Relaxed structures: amorphous As5Se82Te13

A learned potential made each cell by melting and quenching, and DFT then relaxed it at 0 K.

A cell of the glass, with its volume free (As4Se80Te13), relaxed in r2SCAN+rVV10:
97
Lattice="14.5238 0 0 0 14.5238 0 0 0 14.5238" pbc="T T T"
Se 6.151 7.086 0.279
Se 6.018 1.24 0.57
Se 9.399 5.64 0.897
Se 13.203 0.107 0.955
Se 9.018 13.294 1.2
Se 3.062 4.214 1.506
Te 0.022 7.127 1.516
Se 8.101 9.481 1.458
Se 2.107 0.08 1.614
As 6.667 13.701 1.73
Te 10.937 2.179 1.923
Se 0.942 3.492 2.219
Se 2.29 8.21 2.188
Se 5.022 10.423 2.152
Se 8.977 3.689 2.423
Se 12.276 12.997 2.397
Se 11.781 8.429 2.761
Se 13.917 11.301 2.758
Te 5.263 2 2.913
Se 2.994 11.335 2.905
Se 3.72 13.679 3.006
Se 4.358 5.255 3.216
Se 1.066 1.411 3.305
Te 9.582 9.489 3.473
Se 11.65 6.128 3.555
Se 7.176 0.508 3.822
Se 2.876 6.989 4.051
Se 13.828 5.744 4.234
Se 6.314 7.462 4.561
Se 8.332 6.352 4.718
Se 13.635 10.843 5.031
Se 12.998 2.196 5.125
Se 7.704 4.056 5.167
Se 9.136 12.604 5.233
Se 7.033 11.537 5.273
Se 12.893 14.385 5.603
Se 2.489 9.799 5.895
As 4.123 3.541 6.067
Se 1.049 11.656 6.085
Se 3.014 0.279 6.182
Se 11.126 3.075 6.221
Se 14.23 6.589 6.471
As 7.905 9.753 6.663
Se 5.986 8.313 6.761
Se 8.942 14.327 6.825
Se 6.26 4.313 7.017
Se 3.186 5.509 7.078
Se 0.911 4.791 7.298
Te 4.187 12.997 7.569
Se 3.148 2.067 7.714
Se 2.182 8.544 7.846
Se 13.589 14.038 7.82
Se 12.053 3.48 8.364
Se 11.691 5.822 8.586
Te 6.557 1.668 8.752
Se 12.793 8.844 8.803
Se 7.675 10.783 8.825
Se 9.888 13.397 8.798
Se 11.443 10.743 8.89
Se 8.945 2.35 8.995
Se 11.765 0.222 9.169
Se 3.893 9.333 9.27
Se 9.452 9.597 9.748
Se 2.821 13.349 9.69
Se 1.253 11.638 9.96
Te 7.997 4.916 10.235
Se 5.467 3.391 10.269
Se 6.449 14.023 10.311
Se 10.522 5.922 10.611
Se 14.324 6.378 10.691
Se 1.701 3.082 10.9
Se 6.962 7.376 10.96
As 13.635 8.702 11.1
Se 2.566 10.043 11.084
Te 14.213 1.589 11.392
Se 3.721 6.651 11.754
Se 7.973 0.111 12.013
Se 4.278 0.909 11.996
Se 9.412 12.82 12.031
Se 11.514 8.708 12.295
Se 8.296 3.92 12.542
Te 10.974 3.394 12.587
Te 1.368 6.108 12.705
Se 2.903 2.641 12.874
Se 13.479 12.078 12.895
Te 8.004 8.046 13.154
Se 3.467 13.506 13.177
Te 5.12 5.291 13.416
Se 13.546 2.84 13.478
Se 12.053 13.866 13.499
Se 5.646 12.507 13.583
Se 0.354 8.321 13.781
Se 8.737 11.565 14.145
Se 9.948 1.545 14.194
Te 12.41 10.16 14.2
Se 4.861 10.421 14.32
Se 11.418 5.211 14.508

A cell of the glass, with its volume free (As6Se83Te13), relaxed in r2SCAN+rVV10:
102
Lattice="14.7534 0 0 0 14.7534 0 0 0 14.7534" pbc="T T T"
Se 5.92 12.06 0.209
Se 0.776 14.383 0.348
Te 7.644 4.624 0.484
Se 13.06 9.133 0.543
Se 14.355 7.211 0.897
Se 14.245 3.288 1.157
Se 4.368 9.246 1.318
Se 9.838 10.518 1.327
Se 12.346 12.808 1.264
As 0.024 12.386 1.477
As 1.817 3.63 1.644
Te 10.466 4.531 1.651
Se 6.466 2.868 1.923
Se 3.235 7.325 2.143
Se 6.697 6.359 2.193
Se 7.866 9.795 2.346
Se 6.137 13.019 2.343
Se 2.477 1.444 2.519
Se 9.084 0.789 2.648
Se 1.071 7.958 2.648
Te 13.181 4.818 3.062
Se 8.36 7.631 3.167
Se 12.814 1.084 3.251
Se 4.557 11.903 3.66
Se 0.632 13.294 3.657
As 7.899 2.52 3.87
Se 11.705 8.786 3.937
Se 9.322 4.409 4.037
Se 11.778 11.129 4.167
Se 3.865 2.084 4.308
Se 12.027 14.283 4.735
Se 9.575 14.541 4.694
Se 13.11 2.94 4.776
Se 5.696 10.087 4.824
Se 0.778 11.21 4.759
Se 1.812 5.192 4.965
Se 5.374 6.577 5.229
Se 12.115 5.757 5.634
Te 9.579 11.673 5.585
Te 5.478 14.338 5.729
Te 13.303 7.93 5.79
Se 2.403 8.527 5.805
Se 5.918 4.442 6.043
Te 2.138 2.918 6.079
Se 13.85 11.242 6.374
As 3.315 6.375 6.493
Se 4.136 9.954 6.538
Se 6.392 1.532 7.064
Se 9.996 9.455 7.078
Se 7.033 12.541 7.085
Se 9.489 3.819 7.409
Se 12.925 1.325 7.568
Se 2.385 14.697 7.599
Se 7.529 5.006 7.755
Se 0.456 6.271 8.051
Se 9.833 0.075 8.45
Se 3.741 12.82 8.55
Se 0.469 3.982 8.567
Te 0.764 11.084 8.563
Se 12.91 3.29 8.842
Se 8.667 9.747 8.884
Se 7.804 13.655 8.973
Se 13.733 14.515 9.146
Se 9.579 2.27 9.238
Se 5.685 1.334 9.307
Se 11.953 11.567 9.295
Se 1.149 0.615 9.435
Se 3.212 8.496 9.407
Se 3.801 2.679 9.736
Se 13.714 9.779 9.746
Se 4.605 4.825 10.077
Te 10.858 7.452 10.149
Te 1.088 7.336 10.4
Se 10.1 11.114 10.477
Se 2.626 12.313 10.46
Se 12.852 5.928 10.689
Se 8.927 5.998 10.662
Se 5.042 8.004 10.774
Se 9.071 14.371 12.054
Se 14.439 3.562 12.225
Se 6.805 2.699 12.273
Se 5.542 4.717 12.279
Te 4.27 14.428 12.287
As 4.3 9.435 12.59
Se 9.935 1.749 12.748
Se 1.824 4.369 12.729
Se 8.208 6.848 12.908
Se 14.73 13.705 13.015
Se 12.173 1.05 13.108
As 13.086 5.399 13.079
Se 2.168 8.441 13.071
Se 13.511 9.77 13.056
Te 1.044 10.889 13.137
Se 11.029 4.393 13.493
Te 11.919 13.263 13.491
Se 5.81 1.246 13.759
Se 10.143 7.719 13.815
Se 9.682 10.101 13.753
Se 9.271 13.244 14.091
Se 2.622 2.812 14.287
Se 5.567 8.287 14.303
Se 3.823 13.096 14.374

A cell of the glass, with its volume free (As4Se81Te13), relaxed in r2SCAN+rVV10:
98
Lattice="14.5662 0 0 0 14.5662 0 0 0 14.5662" pbc="T T T"
Se 12.176 4.34 0.091
Se 1.777 5.314 0.098
Se 9.469 12.658 0.138
Se 13.146 13.843 0.222
Se 4.425 1.737 0.307
Se 3.285 6.534 1.26
Se 3.712 14.258 1.255
Se 6.237 11.446 1.375
Se 0.375 3.105 1.64
Se 11.149 8.917 1.827
Se 1.266 11.787 1.845
Se 4.728 9.743 2.031
Se 13.558 12.298 2.021
Se 12.1 5.639 2.13
Te 11.698 1.296 2.189
Se 8.802 3.24 2.547
Te 7.102 6.831 2.597
Se 5.445 13.298 2.575
Se 7.837 1.144 2.73
Se 14.181 1.159 2.721
Se 10.625 11.097 2.782
Se 3.238 3.177 2.982
Se 14.101 8.775 3.351
Te 14.291 5.147 3.506
Se 1.792 8.289 3.736
Se 5.603 8.512 3.855
Se 8.644 10.689 3.875
Se 5.479 3.596 3.973
Se 2.695 1.223 4.122
Te 11.01 3.243 4.099
Se 9.141 6.911 4.052
Se 6.382 1.575 4.588
Se 12.986 7.315 4.822
Se 13.758 3.501 5.296
Se 2.546 9.69 5.435
Te 8.425 5.24 5.926
Se 0.07 12.621 5.888
Se 10.189 1.618 6.015
Se 9.739 10.295 6.006
Se 11.812 -0.001 6.066
Se 5.273 11.369 6.138
Se 2.065 1.956 6.273
Se 3.801 13.216 6.364
Se 13.462 10.692 6.481
Se 8.081 13.32 6.725
Se 4.695 4.282 7.036
Se 11.7 5.38 7.093
Se 3.011 8.265 7.262
Se 4.139 1.995 7.399
Se 7.995 9.64 7.362
Se 1.823 12.683 7.514
Se 13.407 0.948 7.668
Se 9.606 6.451 7.778
Se 13.407 6.606 8.019
As 6.8 11.734 7.975
Se 11.969 11.269 8.219
Se 9.195 14.355 8.51
Se 7.777 3.427 8.748
Se 12.097 2.378 8.942
Se 1.558 8.919 8.961
Se 4.388 5.275 9.113
Se 2.011 5.147 9.26
Te 7.078 1.104 9.464
Se 5.862 8.75 9.489
Se 2.923 14.198 10.141
Se 13.297 5.525 10.237
Se 2.729 10.574 10.156
Se 12.964 10.543 10.252
Se 1.633 1.606 10.398
Te 9.531 4.168 10.581
Se 7.162 7.198 10.675
Te 9.384 11.97 10.717
As 11.758 0.878 10.821
Se 9.317 8.1 10.962
Se 5.138 2.289 11.218
Se 13.786 12.47 11.319
Se 1.972 4.763 11.551
Te 4.31 9.277 11.676
Te 7.054 13.089 11.71
Se 9.765 1.982 11.78
Se 13.691 7.156 11.777
Se 3.36 13.628 12.346
Se 1.527 6.94 12.426
Se 13.048 2.098 12.472
Te 0.638 0.799 12.667
Te 9.033 10.005 12.672
As 5.211 0.654 12.852
Te 5.362 4.751 12.957
Se 11.958 12.836 12.987
Se 10.9 5.769 13.314
Se 8.168 14.247 13.72
Se 2.924 9.766 14.093
As 1.019 11.145 14.065
Se 7.446 3.96 14.269
Se 5.084 6.939 14.296
Se 14.324 9.083 14.343
Se 11.96 9.43 14.277
Se 8.799 5.878 14.446

A cell of the glass, with its volume free (As6Se83Te13), relaxed in r2SCAN+rVV10:
102
Lattice="14.7435 0 0 0 14.7435 0 0 0 14.7435" pbc="T T T"
Se 1.152 14.271 0.155
Se 11.884 1.29 0.287
Se 0.524 1.794 0.274
Se 9.454 6.286 0.947
Se 6.343 0.762 0.969
As 3.741 3.285 1.044
Se 4.158 14.577 1.02
Se 11.535 7.327 1.129
Se 7.292 12.49 1.596
Se 6.312 8.85 1.728
Se 0.33 5.767 1.76
Se 9.693 4.134 2.022
As 12.812 12.853 2.028
Se 12.209 0.446 2.447
Se 3.199 7.72 2.393
Se 2.021 9.706 2.355
Se 13.527 4.077 2.468
As 9.491 12.546 2.629
Te 7.132 4.314 2.692
Se 4.181 4.449 3.044
As 6.923 10.511 3.166
Se 9.373 10.226 3.254
Se 2.081 0.941 3.42
Se 3.996 12.207 3.44
Se 14.528 12.814 3.721
Se 8.076 0.813 3.917
Te 1.706 6.102 3.866
Se 13.181 8.322 3.948
As 4.454 1.197 4.056
Se 13.213 4.704 4.685
Se 11.767 6.586 4.82
Se 8.316 13.345 4.759
Te 2.817 10.437 4.892
Se 0.993 2.267 5.01
Se 7.451 5.341 5.013
Se 4.756 13.709 5.063
Se 0.34 8.053 5.197
Se 12.958 12.012 5.315
Se 9.324 2.177 5.384
Se 11.52 13.831 5.684
Se 4.236 2.053 6.295
Se 9.478 8.41 6.261
Se 7.614 3.407 6.411
Se 2.093 1.22 6.811
Se 6.066 9.547 6.775
Se 4.065 6.247 6.891
Se 4.383 11.156 7.139
Se 12.578 0.686 7.152
Se 10.964 9.969 7.197
Te 10.513 4.853 7.504
Se 7.148 14.051 7.566
Te 9.254 11.991 7.668
Se 1.429 12.572 7.739
Se 12.893 5.778 7.868
Se 1.981 6.633 7.95
Se 9.188 6.929 8.107
Se 5.525 7.661 8.065
Te 1.732 10.054 8.344
Se 0.587 3.291 8.611
Se 14.025 9.483 8.912
Te 10.943 1.07 9.01
Se 2.992 13.803 9.003
Se 5.149 3.425 9.088
Se 7.609 0.729 9.325
Se 7.988 10.647 9.425
Se 0.005 1.18 9.54
Se 13.095 12.726 9.46
Se 13.795 4.728 9.756
Se 2.379 5.729 10.115
Se 5.468 1.38 10.15
Se 1.796 0.26 10.71
Se 10.804 4.504 10.909
Se 5.429 4.934 10.946
Te 4.518 10.459 10.863
As 13.439 10.79 10.875
Se 9.649 11.114 11.102
Se 5.925 12.599 11.126
Te 11.741 14.131 11.126
Se 8.995 5.919 11.418
Se 3.19 7.479 11.436
Se 0.811 11.593 11.638
Se 7.364 4.333 12.071
Se 10.03 9.143 12.252
Se 4.423 13.848 12.427
Se 2.852 3.362 12.53
Se 8.864 0.178 12.619
Se 1.076 7.968 12.558
Se 0.589 2.67 12.851
Se 6.499 7.914 13.115
Te 11.715 3.871 13.22
Se 4.772 9.538 13.226
Se 1.154 10.09 13.437
Se 13.738 5.463 13.481
Te 8.461 12.504 13.587
Se 12.486 7.467 13.736
Se 3.199 5.009 14.165
Te 8.33 9.143 14.403
Se 4.382 12.626 14.467
Se 10.631 12.109 14.646
Se 13.937 13.007 14.638
Te 9.369 1.748 14.683
Se 5.946 2.879 14.706

A cell of the glass, with its volume free (As4Se81Te13), relaxed in r2SCAN+rVV10:
98
Lattice="14.4952 0 0 0 14.4952 0 0 0 14.4952" pbc="T T T"
Se 2.193 12.479 0.147
As 3.469 8.733 0.361
Se 6.806 2.44 0.506
Se 3 1.291 0.743
Se 0.814 6.306 0.779
Se 4.412 12.123 0.809
Se 9.118 13.904 0.762
Se 1.194 8.539 1.233
Se 4.815 6.964 1.347
Se 7.065 0.324 1.474
Se 2.762 3.449 1.556
Se 13.937 3.276 1.835
Se 8.213 5.541 1.915
Se 0.858 13.424 1.881
Se 11.595 2.758 1.97
Se 11.855 8.546 2.1
Se 4.181 10.187 2.142
Se 9.539 8.963 2.543
Te 13.833 11.498 2.543
Se 11.795 0.46 2.555
Se 7.057 4.134 3.297
Se 14.16 4.958 3.466
Se 8.664 7.181 3.643
Se 4.035 0.035 3.84
Se 3.325 5.647 3.895
Se 8.79 2.605 4.195
Se 2.265 1.454 4.424
Se 10.309 11.959 4.4
Te 10.716 4.123 4.543
Se 6.495 11.806 4.493
Se 12.88 0.416 4.594
Se 5.962 1.217 4.646
Se 3.141 7.86 4.682
Se 8.398 13.21 4.774
Se 5.318 8.534 4.994
Se 0.15 10.99 5.021
Se 12.834 9.544 5.342
Se 0.095 3.755 5.407
Te 2.69 4.235 6.029
Se 3.089 11.96 6.106
Te 10.8 0.289 6.398
Se 11.139 10.77 6.392
Se 11.499 6.774 6.699
Se 2.189 0.936 6.765
Se 5.694 4.178 6.763
Se 9.748 5.231 6.794
Te 5.445 12.342 6.804
Se 5.607 1.753 6.896
Se 0.36 7.232 7.076
Te 8.465 8.783 7.092
Se 0.186 14.288 7.27
Te 5.903 7.855 7.438
Se 2.54 9.934 7.389
Se 11.806 2.331 7.518
As 13.264 5.498 7.697
Se 2.209 6.049 7.861
Se 8.338 11.083 8.249
Se 8.62 0.303 8.403
Se 13.669 1.378 8.67
Se 13.896 10.786 8.969
As 5.633 4.767 9.212
Te 4.028 10.109 9.39
Te 12.033 12.567 9.42
Se 3.851 3.24 9.736
Se 7.73 3.623 9.694
Se 3.07 13.74 9.907
Se 12.826 5.782 10.109
Se 8.828 5.621 10.227
Se 9.91 0.103 10.309
Se 11.542 7.706 10.345
Se 9.027 10.491 10.446
Se 5.264 14.269 10.498
Se 10.868 2.256 10.681
Se 0.301 3.126 10.902
Se 2.66 11.662 10.944
Se 3.535 6.913 11.035
Te 13.202 9.619 11.103
Se 13.425 13.924 11.128
Se 7.372 8.988 11.2
Te 2.456 4.559 11.636
Se 0.927 8.467 11.603
Se 5.562 6.124 11.945
Se 8.734 5.759 12.597
Se 5.996 10.333 12.607
Se 6.495 1.987 12.677
Se 14.106 12.352 12.715
Te 14.471 6.14 12.769
As 4.856 0.268 12.852
Se 2.675 1.365 12.85
Se 10.192 2.355 12.995
Se 14.194 3.38 13.153
Se 10.671 4.611 13.263
Se 8.48 12.81 13.293
Se 10.795 10.496 13.755
Se 11.764 8.397 14.243
Te 4.507 4.947 14.333
Se 7.521 10.831 14.275
Se 12.36 12.191 14.327

A cell of the glass, with its volume free (As6Se83Te13), relaxed in r2SCAN+rVV10:
102
Lattice="14.8832 0 0 0 14.8832 0 0 0 14.8832" pbc="T T T"
Se 2.508 0.199 0.144
Se 12.011 0.936 0.12
Se 7.981 7.043 0.314
Se 0.186 0.055 0.378
Te 5.501 12.865 0.493
Se 6.475 3.433 0.64
Se 13.827 7.726 0.876
Se 14.88 11.518 0.898
Se 12.537 11.867 0.903
Se 4.21 3.674 1.141
Se 4.315 6.83 1.375
Se 8.458 10.571 1.421
As 8.857 14.219 1.394
As 11.094 2.669 1.457
Se 6.514 14.86 1.687
Se 6.42 7.626 1.982
Se 6.213 11.063 2.086
Te 3.384 1.487 2.156
Se 1.231 4.836 2.174
Te 10.704 6.418 2.225
Se 0.651 7.053 2.547
Se 12.179 13.553 2.497
Se 9.446 1.364 2.625
Se 8.865 4.765 2.885
Se 2.118 9.853 3.093
Se 14.677 10.045 3.438
Se 3.023 11.983 3.511
Te 14.091 1.803 3.607
Se 12.469 5.975 3.99
Se 0.937 14.834 3.999
Se 6.269 2.244 4.242
Se 0.469 3.895 4.251
Te 6.997 5.758 4.326
As 12.061 8.302 4.531
Se 11.719 12.345 4.529
Te 9.297 12.996 4.917
Te 5.678 14.747 4.968
Se 4.456 3.527 5.321
Se 4.496 7.673 5.469
Se 2.141 7.757 5.614
Se 8.621 9.175 5.742
Se 13.973 8.926 5.887
Se 3.177 12.125 5.864
Se 0.1 13.75 5.9
Se 10.139 3.822 6.002
Se 10.312 7.609 6.061
Se 5.336 11.276 6.34
Se 9.418 0.225 6.353
Se 3.22 1.851 6.399
Te 7.638 3.931 6.53
Se 14.61 2.485 7.055
Se 1.553 6.058 7.177
Se 4.938 9.157 7.246
Se 5.053 0.648 7.321
Se 12.601 1.27 7.375
Se 8.554 10.763 7.476
Se 13.29 11.905 7.8
Se 1.003 14.518 8.02
As 11.012 2.941 8.13
Se 12.365 4.952 8.192
Se 7.69 5.911 8.236
Se 13.563 7.948 8.234
Se 8.095 14.316 8.223
Te 0.386 10.671 8.787
Se 2.151 12.702 8.902
Te 14.563 4.008 9.091
Se 11.661 9.054 9.119
Se 2.603 6.58 9.224
Se 7.396 9.497 9.163
Se 11.595 12.554 9.303
Se 4.247 4.903 9.361
Te 3.039 2.694 9.841
Se 8.577 0.824 10.007
Se 8.562 4.613 10.017
Se 7.123 2.722 10.056
Se 10.317 7.511 10.249
Se 12.352 14.365 10.575
Se 8.513 9.998 11.127
Se 13.683 9.829 11.416
Se 12.477 3.494 11.666
Te 4.754 10.713 11.879
Se 14.117 1.875 12.242
Se 11.566 7.043 12.238
Se 7.103 11.679 12.158
Se 3.01 2.322 12.359
Se 10.411 2.775 12.511
Se 4.882 8.297 12.641
Te 1.059 9.913 12.626
Se 0.495 6.277 12.681
Se 12.3 13.346 12.717
Se 5.096 1.27 12.773
Se 11.979 9.218 12.988
Se 10.021 12.935 13.095
Se 6.554 3.037 13.172
Se 0.838 12.222 13.627
Se 2.533 6.026 13.806
Se 8.866 14.817 13.938
Se 13.774 5.873 14.4
Se 8.204 9.299 14.388
Se 10.089 3.991 14.48
As 3.306 8.263 14.478
As 14.079 2.158 14.635
